Relaxed structures from a DFT study of a Ge vacancy near the interface of pseudomorphic Si0.75Ge0.25 on Si(001)

They can include metastable forms and reference structures, such as a clean host or a free molecule. Learned potentials proposed many of the starting structures, and made any amorphous part.

A periodic cell (Ge59Si420, charge -2), relaxed in HSE06:
479
Lattice="12.174 12.174 0 -12.174 12.174 0 0 0 32.9198" pbc="T T T"
Si -0.601 1.858 0.699
Ge -1.82 5.48 0.718
Si 1.843 6.692 0.716
Si -6.695 7.934 0.716
Si 5.489 7.932 0.721
Ge -3.043 9.143 0.721
Ge 0.643 10.316 0.7
Si -7.89 11.572 0.728
Si 4.289 11.566 0.73
Si -4.244 12.79 0.7
Si 7.949 12.762 0.721
Si -0.589 14.064 0.73
Si -9.121 15.215 0.715
Si 3.045 15.211 0.724
Si -5.476 16.473 0.702
Si 6.69 16.466 0.693
Si 1.843 18.867 0.728
Ge -3.021 21.312 0.749
Ge 0.648 22.484 0.711
Ge -1.805 17.667 0.75
Ge 0.026 0.035 2.101
Si -1.194 3.638 2.11
Si 2.421 4.859 2.067
Si -6.059 6.111 2.059
Si -2.413 7.314 2.127
Si 1.247 8.486 2.12
Si -7.313 9.742 2.103
Si 4.886 9.744 2.108
Si -3.694 10.989 2.095
Si 8.533 10.977 2.145
Ge 0.024 12.21 2.098
Si -8.499 13.404 2.087
Si 3.672 13.393 2.089
Ge -4.84 14.637 2.103
Ge 7.321 14.621 2.088
Si 2.417 17.028 2.078
Si -6.04 18.295 2.073
Si 1.258 20.66 2.139
Si -1.158 15.851 2.168
Si -2.37 19.502 2.176
Ge 4.268 5.503 3.448
Si -4.256 6.715 3.44
Ge 4.257 17.678 3.446
Si -3 3.031 3.482
Si 0.615 4.283 3.465
Si -0.583 7.902 3.484
Si -9.115 9.145 3.504
Si 3.059 9.144 3.479
Si -5.494 10.36 3.466
Si 6.706 10.353 3.487
Ge -1.861 11.58 3.507
Si -10.295 12.795 3.468
Si 1.874 12.796 3.477
Si -6.688 13.979 3.471
Si 5.481 13.972 3.472
Si -2.984 15.227 3.506
Si -4.23 18.895 3.46
Ge 10.386 11.537 3.585
Si 0.647 16.528 3.55
Si -0.533 20.085 3.555
Si -4.875 8.519 4.791
Si 7.356 8.527 4.824
Si -1.198 9.716 4.836
Si -9.713 11.001 4.838
Si 2.475 10.983 4.832
Si -6.083 12.18 4.845
Ge 1.219 2.443 4.873
Ge -3.639 4.88 4.859
Si 0.015 6.084 4.862
Si 3.637 7.328 4.854
Si 6.102 12.18 4.851
Si -2.448 13.426 4.913
Si 9.732 13.425 4.902
Ge 1.219 14.619 4.883
Ge -7.281 15.81 4.892
Ge 4.872 15.801 4.883
Ge -3.583 17.084 4.893
Si 3.622 19.481 4.867
Si 0.147 18.359 5.017
Si -1.034 21.882 4.976
Si 1.838 6.687 6.229
Ge -6.691 7.911 6.205
Ge 5.518 7.89 6.217
Ge -3.045 9.085 6.202
Ge 0.622 10.375 6.228
Si -7.905 11.596 6.194
Si 4.268 11.621 6.209
Si -4.293 12.815 6.225
Si 7.9 12.816 6.235
Ge -2.957 21.254 6.24
Si -0.639 1.839 6.275
Si 3.044 3.049 6.292
Si -1.787 5.473 6.255
Si -0.637 14.011 6.285
Si 3.031 15.231 6.298
Si -5.432 16.441 6.276
Si 6.706 16.433 6.273
Si -1.718 17.687 6.294
Si 1.955 19.077 6.477
Ge 0.838 22.452 6.463
Si 0.008 0.044 7.626
Si -1.212 3.661 7.64
Si 2.453 4.884 7.625
Si -2.467 7.249 7.618
Si 1.206 8.499 7.583
Ge -7.661 9.668 7.609
Ge 4.891 9.789 7.606
Ge -3.76 10.937 7.617
Ge 8.564 10.978 7.627
Si -8.534 13.379 7.611
Si 3.641 13.397 7.625
Si -4.873 14.613 7.626
Si 7.299 14.614 7.623
Si 2.451 17.069 7.623
Si -6.022 18.248 7.643
Si 6.051 18.23 7.622
Si -0.045 12.193 7.65
Si -1.198 15.839 7.658
Si -2.255 19.487 7.691
Si 2.092 21.035 8.282
Si -5.681 10.282 8.935
Si 0.625 4.267 8.998
Si 4.3 5.452 8.985
Si -4.296 6.646 8.963
Ge -0.631 7.914 8.998
Ge 3.005 9.143 9.001
Si 6.724 10.355 9.005
Si -1.877 11.551 9.008
Si 10.402 11.572 9.035
Si -10.359 12.789 8.994
Si 1.804 12.8 8.99
Si -6.715 14.016 8.967
Si 5.466 14.028 8.984
Si -3.048 15.206 8.994
Si 9.124 15.205 8.997
Si 0.63 16.465 9.011
Si 4.244 17.628 9.017
Si -4.161 18.855 8.976
Ge -0.297 20.207 9.023
Si -9.937 10.745 10.091
Ge 3.434 19.59 10.149
Si 1.252 2.446 10.35
Si -3.708 4.843 10.344
Ge -4.947 8.496 10.345
Ge -6.126 12.152 10.34
Si 0.017 6.072 10.378
Ge 3.655 7.261 10.406
Ge 7.318 8.497 10.38
Si -1.263 9.756 10.401
Si 2.356 10.983 10.371
Ge 6.112 12.198 10.375
Si -2.478 13.371 10.358
Si 9.728 13.381 10.363
Si 1.238 14.631 10.354
Si -7.314 15.808 10.372
Si 4.856 15.819 10.38
Si -3.688 17.018 10.354
Si 0.023 18.27 10.402
Si -1.231 21.919 10.43
Ge -8.101 11.454 11.589
Ge -0.587 1.793 11.739
Si 3.034 3.043 11.747
Ge -1.872 5.505 11.723
Si -6.844 7.857 11.656
Si -3.101 9.151 11.744
Ge -0.607 13.959 11.731
Si -5.497 16.424 11.739
Si 6.669 16.426 11.748
Ge -1.86 17.68 11.73
Si 0.602 22.524 11.74
Si 1.8 6.661 11.786
Si 5.495 7.864 11.79
Si 9.124 9.162 11.785
Si 0.577 10.333 11.757
Ge 4.207 11.573 11.757
Si -4.277 12.772 11.752
Si 7.946 12.803 11.787
Si 3.033 15.222 11.757
Si 1.828 18.829 11.772
Si -8.613 13.328 13.048
Si 2.438 4.85 13.142
Si -2.518 7.338 13.114
Si 1.218 8.515 13.111
Ge -7.348 9.688 13.107
Si -3.678 10.96 13.131
Si 3.595 13.409 13.143
Si -4.879 14.605 13.099
Si 7.31 14.628 13.122
Si 2.434 17.033 13.144
Si 6.017 18.261 13.082
Si -2.492 19.506 13.138
Si 1.224 20.688 13.086
Ge -1.232 3.655 13.166
Ge 4.868 9.704 13.177
Si 8.514 10.97 13.155
Si -0.011 12.125 13.153
Ge -1.239 15.823 13.168
Si -6.089 18.224 13.152
Si 0.005 24.297 13.15
Si 0.634 4.252 14.514
Si 4.25 5.466 14.517
Si -4.331 6.705 14.474
Ge -0.653 7.941 14.488
Si 3 9.095 14.542
Si -5.495 10.339 14.499
Si -1.849 11.544 14.498
Si 10.345 11.552 14.507
Si -10.36 12.737 14.5
Si 1.81 12.736 14.51
Ge -6.748 13.954 14.457
Ge 5.463 13.999 14.521
Si -3.109 15.229 14.519
Si 9.078 15.246 14.533
Si 0.633 16.42 14.511
Si 4.246 17.642 14.514
Si -4.282 18.868 14.522
Ge -0.625 20.118 14.493
Si 2.994 21.269 14.524
Si 6.717 10.355 14.55
Ge 1.222 2.408 15.904
Si -3.698 4.9 15.875
Ge -0.002 6.071 15.913
Si 3.643 7.284 15.896
Si -4.894 8.52 15.869
Si 7.3 8.516 15.897
Si -1.251 9.766 15.909
Si -9.758 10.929 15.882
Si 2.416 10.932 15.893
Si -6.117 12.133 15.888
Si 6.069 12.147 15.921
Ge -2.477 13.384 15.897
Ge 9.706 13.39 15.902
Ge 1.214 14.582 15.912
Si -7.325 15.818 15.881
Si 4.86 15.853 15.914
Si -3.68 17.047 15.894
Ge 0.003 18.24 15.914
Si 3.638 19.464 15.887
Si -1.241 21.939 15.913
Si -6.711 7.912 17.248
Si -0.627 1.823 17.304
Si -1.878 5.466 17.271
Si 1.846 6.697 17.296
Si 5.468 7.911 17.256
Si -3.074 9.123 17.253
Si 9.118 9.124 17.27
Si 0.588 10.351 17.265
Si -7.94 11.545 17.254
Si 4.236 11.548 17.266
Si -4.323 12.753 17.28
Si 7.868 12.764 17.3
Si -0.636 13.992 17.305
Si -9.109 15.219 17.288
Si 3.064 15.222 17.292
Si -5.501 16.424 17.251
Si 6.684 16.445 17.27
Si -1.864 17.629 17.28
Si 1.85 18.868 17.295
Si 0.594 22.527 17.265
Si -1.243 3.654 18.642
Si 2.434 4.863 18.648
Si 6.072 6.079 18.621
Si -2.454 7.304 18.627
Si 1.209 8.527 18.634
Si -7.32 9.73 18.625
Si 4.855 9.729 18.632
Si -3.679 10.939 18.635
Si 8.504 10.942 18.645
Si -0.015 12.165 18.646
Si 12.164 12.167 18.645
Si -8.523 13.377 18.63
Si 3.65 13.382 18.637
Si -4.893 14.602 18.627
Si 7.287 14.613 18.637
Si 6.074 18.27 18.63
Si -2.447 19.47 18.632
Si 1.211 20.7 18.632
Si -1.24 15.82 18.652
Si 2.433 17.039 18.653
Si 0.594 4.262 19.996
Si 4.258 5.477 20.004
Si -4.274 6.698 19.997
Si -0.621 7.909 19.989
Si 3.033 9.131 20.001
Si -5.498 10.336 20
Si 6.679 10.337 20.003
Si -1.847 11.553 19.997
Si 10.336 11.556 20.002
Si -10.353 12.782 19.997
Si 1.818 12.781 19.999
Si -6.706 13.993 20.001
Si 5.47 13.997 20.005
Si -3.067 15.205 20
Si 9.113 15.211 20.006
Si 0.597 16.433 20.002
Si 4.259 17.653 20.007
Si -4.276 18.863 19.991
Si -0.616 20.081 19.991
Si 3.034 21.305 19.999
Si 1.209 2.435 21.357
Si -3.663 4.87 21.36
Si -0.008 6.089 21.359
Si 3.645 7.305 21.363
Si -4.881 8.518 21.366
Si 7.293 8.512 21.361
Si -1.228 9.732 21.36
Si -9.742 10.958 21.362
Si 2.43 10.958 21.363
Si -6.092 12.168 21.362
Si 6.083 12.17 21.363
Si -2.447 13.382 21.361
Si 9.73 13.385 21.363
Si 1.21 14.607 21.362
Si -7.31 15.822 21.363
Si 4.865 15.825 21.366
Si -3.664 17.039 21.358
Si -0.006 18.261 21.362
Si 3.645 19.48 21.364
Si -1.225 21.905 21.36
Si -0.615 1.824 22.722
Si 3.035 3.045 22.722
Si -1.833 5.477 22.721
Si 1.819 6.697 22.724
Si -6.703 7.912 22.729
Si 5.471 7.91 22.727
Si -3.051 9.127 22.726
Si 9.123 9.124 22.722
Si 0.601 10.347 22.721
Si -7.918 11.566 22.726
Si 4.256 11.566 22.726
Si -4.267 12.775 22.727
Si 7.908 12.776 22.727
Si -0.617 13.996 22.721
Si 3.036 15.219 22.725
Si -5.484 16.431 22.726
Si 6.691 16.433 22.728
Si -1.834 17.648 22.719
Si 1.82 18.87 22.725
Si 0.603 22.52 22.721
Si -1.22 3.652 24.084
Si 2.431 4.872 24.086
Si 6.084 6.085 24.088
Si -2.437 7.302 24.087
Si 1.214 8.524 24.087
Si -7.305 9.742 24.089
Si 4.868 9.74 24.087
Si -3.653 10.954 24.091
Si 8.521 10.952 24.088
Si -0.003 12.174 24.086
Si 12.171 12.174 24.085
Si -8.525 13.395 24.086
Si 3.65 13.394 24.087
Si -4.87 14.606 24.087
Si 7.304 14.606 24.087
Si -1.22 15.825 24.085
Si 2.431 17.045 24.087
Si 6.084 18.261 24.09
Si -2.437 19.474 24.085
Si 1.215 20.698 24.087
Si -3.044 3.041 25.449
Si 0.607 4.263 25.448
Si 4.259 5.478 25.449
Si -0.611 7.914 25.45
Si -9.132 9.134 25.448
Si 3.043 9.134 25.448
Si 6.695 10.347 25.45
Si 10.348 11.565 25.45
Si -10.35 12.786 25.448
Si 1.825 12.785 25.449
Si -6.697 14.001 25.449
Si 5.477 14 25.449
Si -3.044 15.216 25.45
Si 0.607 16.436 25.449
Si 4.259 17.652 25.45
Si -4.261 18.867 25.449
Si -0.611 20.087 25.448
Si -4.261 6.695 25.452
Si -5.479 10.348 25.453
Si -1.826 11.567 25.453
Si 1.221 2.439 26.811
Si -3.652 4.866 26.812
Si 0.001 6.089 26.812
Si 3.656 7.308 26.808
Si -4.864 8.524 26.814
Si 7.311 8.522 26.81
Si -1.213 9.742 26.814
Si -9.735 10.962 26.81
Si 2.44 10.962 26.811
Si -6.085 12.177 26.814
Si 6.088 12.174 26.812
Si -2.43 13.395 26.817
Si 9.743 13.393 26.815
Si 1.222 14.613 26.814
Si -7.3 15.828 26.811
Si 4.871 15.826 26.81
Si -3.651 17.042 26.812
Si 0.001 18.263 26.812
Si 3.654 19.482 26.808
Si -1.213 21.915 26.812
Si -0.602 1.831 28.176
Si 3.05 3.048 28.173
Si -1.825 5.476 28.173
Si 1.832 6.701 28.171
Si -6.692 7.914 28.169
Si 5.486 7.913 28.169
Si -3.038 9.14 28.179
Si 9.136 9.134 28.175
Si 0.616 10.352 28.173
Si -7.911 11.57 28.176
Si 4.265 11.568 28.179
Si -4.259 12.789 28.177
Si 7.914 12.783 28.175
Si -0.601 14.007 28.18
Si 3.052 15.219 28.177
Si -5.475 16.436 28.177
Si 6.695 16.433 28.175
Si -1.824 17.651 28.174
Si 1.831 18.875 28.172
Si 0.616 22.525 28.172
Si -1.21 3.656 29.542
Si 2.446 4.878 29.533
Si 6.092 6.091 29.537
Si -2.433 7.305 29.53
Si 1.231 8.529 29.534
Si -7.293 9.74 29.529
Si 4.886 9.738 29.532
Si -3.642 10.97 29.544
Si 8.531 10.962 29.539
Si -12.16 12.178 29.534
Si 0.015 12.18 29.536
Si -8.513 13.4 29.54
Si 3.665 13.396 29.546
Si -4.864 14.614 29.545
Si 7.304 14.607 29.539
Si -1.208 15.834 29.546
Si 2.444 17.051 29.534
Si 6.084 18.261 29.532
Si -2.43 19.48 29.533
Si 1.23 20.703 29.535
Si -3.042 3.041 30.897
Si 0.625 4.268 30.896
Si 4.268 5.487 30.904
Si -4.265 6.702 30.888
Si -0.601 7.914 30.881
Si -9.111 9.13 30.898
Si 3.066 9.129 30.896
Si -5.473 10.358 30.897
Si 6.708 10.35 30.903
Si -1.809 11.59 30.903
Si 10.363 11.575 30.895
Si -10.336 12.787 30.902
Si 1.838 12.787 30.905
Si -6.69 14.008 30.91
Si 5.489 13.999 30.92
Si -3.037 15.226 30.908
Si 0.625 16.446 30.902
Si 4.263 17.658 30.906
Si -4.256 18.878 30.898
Si -0.599 20.086 30.888
Si -3.67 4.87 32.24
Si 0.032 6.104 32.249
Si -4.891 8.521 32.248
Si -1.209 9.742 32.226
Si -1.202 21.914 32.235
Si 1.231 2.443 32.262
Si 3.667 7.311 32.277
Si 7.302 8.522 32.266
Si -9.687 10.966 32.251
Si 2.492 10.964 32.25
Si -6.074 12.181 32.27
Si 6.114 12.169 32.282
Si -2.41 13.415 32.284
Si 9.754 13.396 32.267
Si 1.231 14.618 32.266
Si -7.301 15.839 32.272
Si 4.864 15.832 32.273
Si -3.655 17.055 32.261
Si 0.035 18.28 32.261
Si 3.659 19.482 32.277
